Relaxed structures from a DFT study of interstitial Li at the double Shockley stacking fault (6,2) on (0001) in SiC (P63mc); 4H polytype

They can include metastable forms, forms that only their symmetry keeps from distorting, and reference structures, such as a clean host or a free molecule. Many lattices were held, and may come from another functional. Learned potentials proposed many of the starting structures, and made any amorphous part.

A periodic cell with the fault and a point defect at one site (144 C, 1 Li and 144 Si atoms, charge +1), relaxed in r2SCAN:
289
Lattice="9.2277 -5.3276 0 0 10.6552 0 -1.538 0.8879 30.1994" pbc="T T T"
Si 4.615 -2.664 0.008
Si 7.691 -2.665 0.008
Si 0.001 -0.001 0.008
Si 3.077 -0.001 0.008
Si 6.153 -0.001 0.008
Si 1.539 2.663 0.008
Si 4.615 2.663 0.008
Si 7.691 2.663 0.008
Si 0.001 5.327 0.008
Si 3.077 5.327 0.008
Si 6.153 5.327 0.008
Si 1.539 7.991 0.008
C 4.615 -2.665 1.894
C 7.691 -2.665 1.894
C 0.002 -0.001 1.894
C 3.078 -0.001 1.893
C 6.153 -0.001 1.894
C 1.54 2.663 1.893
C 4.615 2.663 1.893
C 7.691 2.663 1.894
C 0.002 5.327 1.894
C 3.077 5.327 1.894
C 6.153 5.327 1.894
C 1.54 7.991 1.894
Si 7.691 -4.441 2.523
Si 3.078 -1.777 2.522
Si 6.153 -1.777 2.523
Si 1.54 0.887 2.522
Si 4.616 0.887 2.522
Si 7.691 0.887 2.523
Si 0.002 3.551 2.522
Si 3.078 3.551 2.522
Si 6.153 3.551 2.523
Si 1.54 6.215 2.523
Si 4.615 6.215 2.523
Si 0.002 8.878 2.523
C 7.691 -4.441 4.416
C 3.078 -1.777 4.416
C 6.154 -1.777 4.416
C 1.54 0.887 4.416
C 4.616 0.887 4.416
C 7.691 0.887 4.416
C 0.002 3.551 4.416
C 3.078 3.551 4.416
C 6.154 3.55 4.416
C 1.54 6.214 4.416
C 4.616 6.214 4.416
C 0.002 8.878 4.416
Si 4.616 -2.665 5.036
Si 7.691 -2.665 5.036
Si 0.001 -0.001 5.036
Si 3.078 -0.001 5.036
Si 6.153 -0.001 5.036
Si 1.54 2.663 5.036
Si 4.616 2.662 5.036
Si 7.691 2.663 5.036
Si 0.002 5.327 5.036
Si 3.077 5.327 5.036
Si 6.153 5.326 5.036
Si 1.54 7.99 5.036
C 4.615 -2.665 6.926
C 7.691 -2.665 6.926
C 0.001 -0.001 6.926
C 3.077 -0.001 6.926
C 6.153 -0.001 6.927
C 1.539 2.663 6.926
C 4.615 2.662 6.926
C 7.691 2.663 6.926
C 0.001 5.327 6.926
C 3.077 5.327 6.926
C 6.153 5.326 6.927
C 1.539 7.991 6.926
Si 1.539 -0.888 7.55
Si 7.692 -0.889 7.55
Si 4.614 4.438 7.55
Si 6.153 -3.553 7.551
Si 4.615 -0.889 7.551
Si 0.001 1.775 7.55
Si 3.077 1.775 7.55
Si 6.153 1.775 7.551
Si 1.539 4.439 7.55
Si 7.691 4.439 7.551
Si 0.001 7.103 7.551
Si 3.077 7.103 7.551
C 6.152 -3.553 9.449
C 1.538 -0.886 9.447
C 4.615 -0.889 9.449
C 7.693 -0.89 9.447
C 0.001 1.775 9.448
C 3.076 1.775 9.448
C 6.152 1.775 9.449
C 1.538 4.439 9.448
C 4.612 4.438 9.447
C 7.69 4.439 9.449
C 0.001 7.103 9.449
C 3.076 7.103 9.449
Si 4.614 -2.664 10.067
Si 7.691 -2.665 10.064
Si 0.001 0 10.064
Si 3.076 0 10.064
Si 6.156 -0.003 10.061
Si 1.538 2.663 10.064
Si 4.614 2.663 10.064
Si 7.69 2.663 10.067
Si 0.001 5.327 10.064
Si 3.076 5.327 10.064
Si 6.149 5.325 10.062
Si 1.538 7.995 10.061
C 4.615 -2.664 11.961
C 7.692 -2.667 11.961
C -0.001 0.002 11.961
C 3.078 0.002 11.961
C 6.162 -0.006 11.953
C 1.539 2.663 11.959
C 4.613 2.661 11.961
C 7.69 2.663 11.961
C 0.004 5.327 11.961
C 3.074 5.328 11.961
C 6.143 5.321 11.953
C 1.539 8.002 11.953
Si 3.079 -1.773 12.581
Si 6.154 -1.78 12.581
Si 1.539 0.89 12.579
Si 4.629 0.879 12.557
Si 7.695 0.888 12.581
Si 0.003 3.55 12.579
Si 3.074 3.55 12.579
Si 6.151 3.547 12.581
Si 1.539 6.232 12.557
Si 4.61 6.215 12.581
Si 7.676 6.207 12.557
Si -0.002 8.882 12.581
C 3.082 -1.763 14.475
C 6.162 -1.787 14.475
C 1.539 0.902 14.485
C 4.676 0.852 14.451
C 7.705 0.885 14.475
C 0.014 3.544 14.485
C 3.065 3.544 14.485
C 6.143 3.54 14.475
C 4.601 6.212 14.475
C 7.63 6.18 14.451
C 1.539 6.286 14.451
C -0.004 8.893 14.475
Si 1.539 -0.886 15.11
Si 4.631 -0.91 15.107
Si 7.693 -0.89 15.11
Si -0.12 1.705 15.054
Si 3.199 1.704 15.053
Si 6.179 1.772 15.107
Si 4.613 4.438 15.11
Si 7.675 4.418 15.107
Si 1.539 4.581 15.053
Si -0.009 7.128 15.107
Si 3.087 7.128 15.107
Si 6.126 7.1 15.107
Li 1.542 2.666 15.74
C 6.153 -3.553 16.992
C 1.539 -0.889 16.994
C 4.616 -0.887 16.992
C 7.69 -0.888 16.994
C 0.011 1.781 16.986
C 3.067 1.781 16.985
C 6.152 1.774 16.992
C 1.539 4.428 16.985
C 4.616 4.44 16.994
C 7.69 4.44 16.992
C 0.002 7.103 16.992
C 3.076 7.103 16.992
Si 4.615 -2.664 17.629
Si 7.688 -2.66 17.627
Si 3.075 -0.005 17.627
Si 6.153 0 17.628
Si 4.618 2.667 17.627
Si 7.691 2.663 17.629
Si -0.004 5.328 17.627
Si 3.082 5.328 17.627
Si 6.153 5.327 17.628
Si 1.539 7.991 17.628
Si 0.003 10.65 17.627
Si 1.539 2.663 17.778
C 4.615 -2.664 19.51
C 7.692 -2.664 19.511
C 0.002 0.001 19.511
C 3.076 0.001 19.511
C 6.152 0 19.51
C 4.613 2.664 19.511
C 7.691 2.664 19.51
C 0.001 5.326 19.511
C 3.076 5.326 19.511
C 6.153 5.328 19.51
C 1.539 7.99 19.509
C 1.539 2.664 19.586
Si 7.69 -4.44 20.145
Si 6.151 -1.775 20.144
Si 4.615 0.887 20.145
Si 7.689 0.889 20.144
Si 6.154 3.553 20.144
Si 1.539 6.216 20.145
Si 4.616 6.216 20.144
Si 0.001 8.877 20.144
Si 3.077 8.877 20.144
Si 1.539 0.868 20.168
Si -0.017 3.562 20.168
Si 3.094 3.561 20.168
C 7.69 -4.439 22.025
C 3.076 -1.776 22.024
C 6.152 -1.775 22.024
C 1.538 0.883 22.038
C 4.614 0.888 22.025
C 7.69 0.888 22.024
C -0.004 3.554 22.038
C 3.08 3.554 22.038
C 6.153 3.552 22.024
C 1.538 6.215 22.025
C 4.615 6.216 22.024
C 0.001 8.879 22.024
Si 6.152 -3.551 22.662
Si 4.614 -0.888 22.662
Si 7.686 -0.885 22.668
Si -0.002 1.775 22.668
Si 3.078 1.775 22.668
Si 6.152 1.777 22.662
Si 1.538 4.442 22.668
Si 4.618 4.442 22.668
Si 7.691 4.439 22.662
Si 0 7.103 22.662
Si 3.077 7.103 22.662
Si 1.538 9.762 22.668
C 6.152 -3.551 24.549
C 4.613 -0.888 24.549
C 6.152 1.777 24.549
C 7.69 4.44 24.549
C 0 7.103 24.549
C 3.076 7.103 24.549
C 7.688 -0.887 24.552
C 0 1.776 24.552
C 3.076 1.776 24.552
C 1.538 4.44 24.552
C 4.615 4.441 24.552
C 1.538 9.766 24.552
Si 7.689 -4.44 25.179
Si 3.076 -1.776 25.179
Si 6.151 -1.776 25.179
Si 1.538 0.887 25.18
Si 4.615 0.888 25.179
Si 7.689 0.889 25.179
Si -0.001 3.552 25.18
Si 3.077 3.552 25.18
Si 6.153 3.552 25.179
Si 1.538 6.217 25.179
Si 4.614 6.217 25.179
Si 0 8.879 25.179
C 7.69 -4.44 27.06
C 3.077 -1.776 27.06
C 6.152 -1.776 27.06
C 1.538 0.888 27.061
C 4.615 0.888 27.06
C 7.69 0.888 27.06
C 0 3.552 27.061
C 3.077 3.552 27.061
C 6.153 3.551 27.06
C 1.539 6.216 27.06
C 4.614 6.216 27.06
C 0 8.879 27.06
Si 4.615 -2.664 27.694
Si 7.69 -2.664 27.693
Si 0 0 27.694
Si 3.077 0 27.693
Si 6.153 0 27.694
Si 1.539 2.664 27.693
Si 4.615 2.664 27.693
Si 7.69 2.664 27.694
Si 0.001 5.328 27.693
Si 3.077 5.328 27.694
Si 6.152 5.327 27.694
Si 1.539 7.991 27.693
C 4.615 -2.664 29.583
C 7.691 -2.665 29.583
C 0.001 -0.001 29.583
C 3.077 -0.001 29.583
C 6.153 -0.001 29.583
C 1.539 2.663 29.583
C 4.615 2.663 29.583
C 7.691 2.663 29.583
C 0.001 5.327 29.583
C 3.077 5.327 29.583
C 6.153 5.327 29.583
C 1.539 7.991 29.583

A periodic cell with the fault and a point defect at one site (144 C, 1 Li and 144 Si atoms, charge +1), relaxed in r2SCAN:
289
Lattice="9.2277 -5.3276 0 0 10.6552 0 -1.538 0.8879 30.1994" pbc="T T T"
Si 7.693 -2.665 0.01
Si 6.179 -0.004 0.007
Si 9.218 0.026 0.007
Si 7.673 2.642 0.007
Si 4.611 2.663 0.01
Si 6.125 5.324 0.007
Si 3.086 5.354 0.007
Si 1.538 7.995 0.01
Si 4.631 7.97 0.007
Li 1.537 0.888 0.643
C 4.616 -2.663 1.89
C 7.69 -2.664 1.893
C 0.01 0.006 1.882
C 3.066 0.006 1.882
C 6.152 -0.001 1.89
C 1.538 2.653 1.882
C 4.614 2.664 1.893
C 7.688 2.665 1.89
C 0.002 5.329 1.89
C 3.075 5.329 1.89
C 6.152 5.326 1.89
C 1.538 7.992 1.893
Si 7.687 -4.438 2.53
Si 6.153 -1.776 2.532
Si 4.617 0.89 2.53
Si 7.69 0.888 2.532
Si -0.002 3.554 2.53
Si 3.079 3.554 2.53
Si 6.151 3.552 2.532
Si 1.538 6.217 2.532
Si 4.614 6.216 2.532
Si 0 8.877 2.53
Si 3.076 8.877 2.53
Si 1.538 0.888 2.681
C 7.692 -4.44 4.419
C 3.076 -1.773 4.419
C 6.153 -1.776 4.419
C 4.612 0.887 4.419
C 7.69 0.889 4.419
C 0.002 3.552 4.419
C 3.074 3.552 4.419
C 6.151 3.552 4.419
C 1.538 6.218 4.419
C 4.614 6.216 4.419
C 0 8.882 4.419
C 1.538 0.889 4.494
Si 4.616 -2.664 5.051
Si 7.69 -2.663 5.052
Si 3.093 -0.009 5.076
Si 6.154 -0.001 5.051
Si 1.538 2.685 5.076
Si 4.614 2.665 5.052
Si 7.688 2.664 5.051
Si 0 5.331 5.051
Si 3.076 5.331 5.051
Si 6.15 5.327 5.051
Si 1.538 7.992 5.052
Si -0.017 10.646 5.076
C 4.614 -2.663 6.932
C 7.69 -2.663 6.932
C 3.079 -0.001 6.945
C 6.152 0.001 6.932
C 1.538 2.669 6.945
C 4.613 2.665 6.932
C 7.689 2.665 6.932
C 0 5.329 6.932
C 3.075 5.329 6.932
C 6.151 5.328 6.932
C 1.538 7.993 6.932
C -0.004 10.654 6.945
Si 6.151 -3.551 7.569
Si 4.618 -0.889 7.575
Si 7.69 -0.886 7.569
Si -0.003 1.778 7.575
Si 3.078 1.778 7.576
Si 6.151 1.776 7.569
Si 1.538 4.446 7.575
Si 4.613 4.441 7.57
Si 7.685 4.438 7.575
Si -0.001 7.105 7.569
Si 3.076 7.105 7.569
Si 1.538 9.766 7.575
C 6.152 -3.551 9.457
C 1.538 -0.887 9.46
C 4.615 -0.888 9.46
C 7.69 -0.886 9.457
C -0.001 1.777 9.46
C 3.076 1.777 9.46
C 6.151 1.777 9.457
C 1.538 4.443 9.46
C 4.613 4.441 9.457
C 7.688 4.44 9.46
C -0.001 7.105 9.457
C 3.076 7.105 9.457
Si 4.614 -2.663 10.087
Si 7.689 -2.662 10.087
Si -0.001 0.001 10.088
Si 3.076 0.001 10.088
Si 6.152 0.001 10.087
Si 1.538 2.666 10.088
Si 4.614 2.665 10.087
Si 7.689 2.664 10.087
Si -0.001 5.33 10.087
Si 3.076 5.33 10.087
Si 6.151 5.329 10.087
Si 1.538 7.992 10.087
C 4.614 -2.663 11.969
C 7.69 -2.663 11.969
C 0 0.001 11.969
C 3.077 0.001 11.969
C 6.153 0.001 11.969
C 1.538 2.665 11.969
C 4.615 2.665 11.969
C 7.69 2.664 11.969
C 0 5.329 11.969
C 3.077 5.329 11.969
C 6.152 5.329 11.969
C 1.538 7.992 11.969
Si 7.69 -4.439 12.597
Si 3.076 -1.775 12.597
Si 6.152 -1.775 12.597
Si 1.538 0.889 12.597
Si 4.615 0.889 12.597
Si 7.69 0.889 12.598
Si 0 3.553 12.597
Si 3.077 3.553 12.597
Si 6.152 3.553 12.597
Si 1.538 6.216 12.597
Si 4.614 6.216 12.598
Si 0.001 8.88 12.597
C 7.69 -4.439 14.482
C 3.077 -1.775 14.482
C 6.152 -1.775 14.482
C 1.539 0.889 14.482
C 4.615 0.889 14.482
C 7.69 0.888 14.482
C 0.001 3.552 14.482
C 3.077 3.552 14.482
C 6.153 3.552 14.482
C 1.539 6.216 14.482
C 4.615 6.216 14.482
C 0.001 8.88 14.482
Si 6.153 -3.551 15.108
Si 1.539 -0.887 15.108
Si 4.615 -0.887 15.108
Si 7.69 -0.887 15.108
Si 0.001 1.776 15.108
Si 3.077 1.777 15.108
Si 6.153 1.776 15.108
Si 1.539 4.44 15.108
Si 4.615 4.44 15.108
Si 7.691 4.44 15.108
Si 0.001 7.104 15.108
Si 3.077 7.104 15.108
C 6.153 -3.551 16.995
C 1.539 -0.888 16.995
C 4.615 -0.888 16.995
C 7.691 -0.888 16.995
C 0.001 1.776 16.995
C 3.077 1.776 16.995
C 6.153 1.776 16.995
C 1.539 4.44 16.995
C 4.615 4.44 16.995
C 7.691 4.44 16.995
C 0.001 7.103 16.995
C 3.077 7.104 16.995
Si 4.615 -2.663 17.618
Si 7.691 -2.664 17.619
Si 0.001 0 17.619
Si 3.077 0 17.618
Si 6.153 0 17.618
Si 1.539 2.664 17.619
Si 4.615 2.664 17.618
Si 7.691 2.664 17.618
Si 0.001 5.327 17.619
Si 3.077 5.328 17.618
Si 6.153 5.328 17.619
Si 1.539 7.992 17.618
C 4.615 -2.663 19.508
C 7.691 -2.664 19.508
C 0.001 0 19.508
C 3.077 0 19.507
C 6.153 0 19.508
C 1.539 2.664 19.508
C 4.615 2.664 19.508
C 7.691 2.664 19.507
C 0.001 5.327 19.508
C 3.077 5.328 19.508
C 6.153 5.328 19.508
C 1.539 7.991 19.507
Si 7.691 -4.439 20.13
Si 3.077 -1.775 20.129
Si 6.153 -1.776 20.129
Si 1.539 0.888 20.13
Si 4.614 0.888 20.129
Si 7.691 0.888 20.129
Si 0.001 3.552 20.13
Si 3.077 3.552 20.129
Si 6.153 3.552 20.129
Si 1.539 6.215 20.129
Si 4.615 6.216 20.129
Si 0.001 8.88 20.129
C 7.691 -4.439 22.021
C 3.077 -1.775 22.019
C 6.153 -1.776 22.02
C 1.538 0.888 22.021
C 4.614 0.888 22.019
C 7.691 0.888 22.019
C 0.001 3.552 22.021
C 3.076 3.552 22.02
C 6.153 3.553 22.019
C 1.538 6.215 22.019
C 4.615 6.216 22.019
C 0.001 8.88 22.02
Si 6.153 -3.551 22.645
Si 1.539 -0.887 22.645
Si 4.615 -0.888 22.643
Si 7.69 -0.888 22.645
Si 0.001 1.776 22.647
Si 3.076 1.776 22.645
Si 6.152 1.776 22.641
Si 1.538 4.44 22.645
Si 4.614 4.44 22.643
Si 7.691 4.44 22.645
Si 0.001 7.105 22.643
Si 3.076 7.104 22.641
C 6.151 -3.552 24.543
C 1.538 -0.887 24.543
C 4.615 -0.888 24.541
C 7.69 -0.887 24.543
C 0 1.776 24.548
C 3.076 1.776 24.543
C 6.152 1.776 24.536
C 1.538 4.44 24.543
C 4.613 4.439 24.541
C 7.689 4.44 24.543
C 0 7.105 24.541
C 3.076 7.104 24.537
Si 7.688 -4.44 25.16
Si 6.152 -1.776 25.16
Si 1.539 0.888 25.16
Si 4.617 0.888 25.154
Si 7.688 0.891 25.154
Si 6.15 3.55 25.154
Si 0 3.554 25.16
Si 3.075 3.552 25.16
Si 1.539 6.218 25.154
Si 4.611 6.216 25.154
Si 0 8.881 25.16
Si 3.077 8.877 25.154
C 4.62 0.888 27.046
C 7.687 0.894 27.046
C 6.148 3.547 27.046
C 1.541 6.222 27.046
C 4.607 6.215 27.046
C 3.08 8.874 27.046
C 6.154 -1.777 27.055
C 1.542 0.886 27.059
C 0 3.557 27.059
C 3.074 3.551 27.055
C 7.685 6.213 27.059
C 0 8.882 27.055
Si 7.689 -2.663 27.679
Si 0 0 27.679
Si 3.092 -0.009 27.654
Si 6.156 0 27.677
Si 1.538 2.664 27.679
Si 4.611 2.66 27.677
Si 7.688 2.668 27.677
Si 0 5.347 27.654
Si 3.071 5.328 27.677
Si 6.136 5.319 27.654
Si 1.54 7.996 27.677
Si 4.616 7.988 27.677
C 7.702 -2.671 29.588
C 0 0.014 29.588
C 3.139 -0.036 29.552
C 6.167 -0.002 29.576
C 1.526 2.657 29.588
C 4.604 2.652 29.576
C 7.684 2.679 29.576
C 3.061 5.326 29.576
C 6.089 5.292 29.552
C 0 5.4 29.552
C 1.544 8.006 29.576
C 4.624 7.979 29.576
Si 1.661 0.818 30.15
Si 0 3.693 30.15
Si 7.567 6.145 30.15

A periodic cell with the fault and a point defect at one site (144 C, 1 Li and 144 Si atoms, charge +1), relaxed in r2SCAN:
289
Lattice="9.2277 -5.3276 0 0 10.6552 0 -1.538 0.8879 30.1994" pbc="T T T"
Si 4.615 -2.665 0.015
Si 7.689 -2.664 0.015
Si -0.001 -0.001 0.016
Si 3.077 -0.001 0.016
Si 6.153 0 0.015
Si 1.538 2.665 0.016
Si 4.615 2.664 0.015
Si 7.69 2.663 0.015
Si 0 5.328 0.015
Si 3.077 5.328 0.015
Si 6.151 5.327 0.015
Si 1.538 7.991 0.015
C 4.614 -2.664 1.897
C 7.69 -2.664 1.896
C 0 0 1.897
C 3.076 0 1.897
C 6.153 0 1.896
C 1.538 2.664 1.897
C 4.615 2.664 1.896
C 7.69 2.663 1.896
C 0 5.328 1.896
C 3.077 5.328 1.896
C 6.152 5.328 1.896
C 1.538 7.991 1.896
Si 7.69 -4.44 2.53
Si 3.076 -1.776 2.53
Si 6.152 -1.776 2.53
Si 1.538 0.888 2.53
Si 4.614 0.888 2.53
Si 7.69 0.888 2.53
Si 0 3.552 2.53
Si 3.076 3.552 2.53
Si 6.152 3.552 2.53
Si 1.538 6.215 2.53
Si 4.614 6.215 2.53
Si 0 8.879 2.53
C 7.69 -4.44 4.419
C 3.076 -1.776 4.419
C 6.151 -1.776 4.419
C 1.538 0.888 4.419
C 4.614 0.888 4.419
C 7.689 0.888 4.42
C 0 3.552 4.419
C 3.076 3.552 4.419
C 6.152 3.552 4.419
C 1.538 6.215 4.419
C 4.614 6.216 4.42
C 0 8.879 4.419
Si 4.614 -2.664 5.044
Si 7.689 -2.664 5.043
Si 0 0 5.043
Si 3.076 0 5.043
Si 6.152 0 5.044
Si 1.538 2.664 5.043
Si 4.614 2.664 5.043
Si 7.69 2.664 5.044
Si 0 5.328 5.044
Si 3.076 5.328 5.044
Si 6.152 5.328 5.044
Si 1.538 7.991 5.044
C 4.613 -2.663 6.929
C 7.689 -2.663 6.929
C -0.001 0 6.929
C 3.075 0 6.929
C 6.151 0 6.929
C 1.537 2.664 6.929
C 4.613 2.664 6.929
C 7.689 2.664 6.929
C -0.001 5.328 6.929
C 3.075 5.328 6.929
C 6.151 5.328 6.929
C 1.537 7.992 6.929
Si 6.151 -3.551 7.558
Si 1.537 -0.888 7.558
Si 4.613 -0.888 7.558
Si 7.689 -0.888 7.558
Si -0.001 1.776 7.558
Si 3.075 1.776 7.558
Si 6.151 1.776 7.558
Si 1.537 4.44 7.558
Si 4.613 4.44 7.558
Si 7.689 4.44 7.558
Si -0.001 7.104 7.558
Si 3.075 7.104 7.558
C 6.151 -3.551 9.452
C 1.537 -0.888 9.452
C 4.613 -0.888 9.452
C 7.688 -0.888 9.452
C -0.001 1.776 9.451
C 3.075 1.776 9.452
C 6.151 1.776 9.452
C 1.537 4.44 9.452
C 4.613 4.44 9.452
C 7.688 4.44 9.452
C -0.001 7.104 9.452
C 3.075 7.104 9.452
Si 4.613 -2.664 10.072
Si 7.689 -2.664 10.071
Si -0.001 0.001 10.071
Si 3.075 0 10.072
Si 6.151 0 10.072
Si 1.537 2.664 10.071
Si 4.613 2.664 10.072
Si 7.689 2.664 10.072
Si -0.001 5.328 10.072
Si 3.075 5.328 10.072
Si 6.151 5.328 10.072
Si 1.537 7.992 10.072
C 4.614 -2.664 11.962
C 7.69 -2.664 11.961
C 0 0 11.961
C 3.076 0 11.962
C 6.152 0 11.962
C 1.537 2.663 11.961
C 4.613 2.664 11.962
C 7.689 2.664 11.962
C 0 5.328 11.962
C 3.075 5.327 11.962
C 6.151 5.327 11.962
C 1.538 7.991 11.962
Si 7.69 -4.44 12.582
Si 3.076 -1.776 12.583
Si 6.153 -1.777 12.581
Si 1.538 0.888 12.582
Si 4.614 0.888 12.583
Si 7.689 0.888 12.583
Si 0 3.552 12.582
Si 3.075 3.551 12.581
Si 6.151 3.552 12.583
Si 1.538 6.215 12.583
Si 4.614 6.215 12.583
Si 0 8.88 12.581
C 7.691 -4.44 14.475
C 3.077 -1.776 14.476
C 6.155 -1.778 14.473
C 1.538 0.888 14.475
C 4.615 0.887 14.476
C 7.69 0.888 14.476
C 0.001 3.551 14.475
C 3.074 3.55 14.474
C 6.152 3.551 14.476
C 1.538 6.216 14.476
C 4.614 6.215 14.476
C 0.001 8.882 14.474
Si 6.153 -3.553 15.093
Si 1.539 -0.888 15.093
Si 4.618 -0.891 15.09
Si 7.691 -0.889 15.093
Si 0.001 1.775 15.093
Si 3.076 1.775 15.093
Si 6.152 1.775 15.096
Si 1.538 4.439 15.093
Si 4.611 4.437 15.091
Si 7.69 4.44 15.093
Si 0.001 7.107 15.09
Si 3.077 7.103 15.096
C 1.541 -0.886 16.99
C 4.626 -0.895 16.983
C 7.694 -0.888 16.99
C 0.002 1.775 16.988
C 3.076 1.772 16.99
C 6.153 1.775 16.991
C 1.536 4.439 16.99
C 4.605 4.433 16.983
C 7.69 4.441 16.99
C 0.001 7.115 16.983
C 3.077 7.103 16.991
C 6.155 7.1 16.99
Si 7.694 -2.666 17.608
Si 0.002 0.002 17.608
Si 3.092 -0.009 17.585
Si 6.158 -0.001 17.61
Si 1.537 2.662 17.608
Si 4.614 2.659 17.61
Si 7.689 2.667 17.61
Si 0.002 5.344 17.586
Si 3.073 5.327 17.61
Si 6.139 5.319 17.586
Si 1.542 7.994 17.61
Si 4.618 7.987 17.61
C 7.705 -2.671 19.514
C 0.003 0.014 19.514
C 3.141 -0.037 19.479
C 6.169 -0.004 19.504
C 1.528 2.656 19.514
C 4.606 2.652 19.504
C 7.687 2.677 19.504
C 3.064 5.324 19.504
C 6.094 5.292 19.48
C 0.002 5.398 19.48
C 1.545 8.005 19.504
C 4.626 7.98 19.504
Si 6.157 -1.778 20.139
Si 1.664 0.815 20.08
Si 4.643 0.884 20.136
Si 7.681 0.912 20.136
Si 3.075 3.55 20.139
Si 6.137 3.53 20.136
Si 0.001 3.692 20.082
Si 7.572 6.146 20.083
Si 1.55 6.24 20.136
Si 4.59 6.211 20.136
Si 0.002 8.882 20.139
Si 3.095 8.857 20.136
Li 0.012 1.775 20.772
C 7.702 -4.434 22.013
C 3.079 -1.776 22.019
C 6.154 -1.777 22.023
C 1.53 0.893 22.012
C 4.616 0.886 22.019
C 7.693 0.888 22.019
C 0.002 3.539 22.013
C 3.077 3.551 22.023
C 6.152 3.552 22.019
C 1.538 6.216 22.019
C 4.615 6.213 22.019
C 0.001 8.88 22.023
Si 6.15 -3.551 22.659
Si 4.616 -0.889 22.66
Si 7.688 -0.887 22.659
Si 3.08 1.777 22.659
Si 6.153 1.776 22.661
Si 1.542 4.441 22.659
Si 4.614 4.439 22.66
Si 7.691 4.436 22.659
Si 0.001 7.104 22.66
Si 3.077 7.103 22.661
Si 1.539 9.764 22.659
Si 0.001 1.776 22.811
C 6.154 -3.553 24.549
C 1.539 -0.886 24.548
C 4.615 -0.889 24.547
C 7.692 -0.889 24.548
C 3.075 1.774 24.548
C 6.152 1.776 24.547
C 1.536 4.439 24.548
C 4.613 4.439 24.547
C 7.69 4.442 24.548
C 0 7.105 24.547
C 3.076 7.103 24.547
C 0.001 1.776 24.623
Si 3.078 -1.777 25.18
Si 6.152 -1.776 25.181
Si 1.556 0.878 25.205
Si 4.616 0.887 25.18
Si 7.69 0.89 25.18
Si 0 3.572 25.205
Si 3.076 3.552 25.181
Si 6.15 3.551 25.18
Si 1.538 6.218 25.18
Si 4.612 6.214 25.18
Si 7.673 6.205 25.205
Si 0 8.879 25.181
C 3.077 -1.776 27.06
C 6.153 -1.776 27.06
C 1.542 0.885 27.074
C 4.615 0.887 27.06
C 7.69 0.888 27.06
C 0 3.556 27.074
C 3.076 3.551 27.06
C 6.151 3.552 27.06
C 1.538 6.216 27.06
C 4.614 6.215 27.06
C 7.686 6.213 27.074
C 0 8.88 27.06
Si 4.614 -2.665 27.698
Si 7.688 -2.663 27.704
Si 3.081 -0.003 27.704
Si 6.153 0 27.698
Si 1.541 2.665 27.704
Si 4.614 2.663 27.698
Si 7.689 2.664 27.698
Si 0 5.333 27.704
Si 3.076 5.328 27.698
Si 6.148 5.325 27.704
Si 1.539 7.992 27.698
Si 0 10.652 27.704
C 4.614 -2.664 29.585
C 7.69 -2.664 29.588
C 0 -0.001 29.588
C 3.078 -0.001 29.588
C 6.153 0 29.585
C 1.539 2.664 29.588
C 4.614 2.663 29.585
C 7.69 2.664 29.585
C 0 5.329 29.588
C 3.076 5.328 29.585
C 6.15 5.327 29.588
C 1.538 7.992 29.585
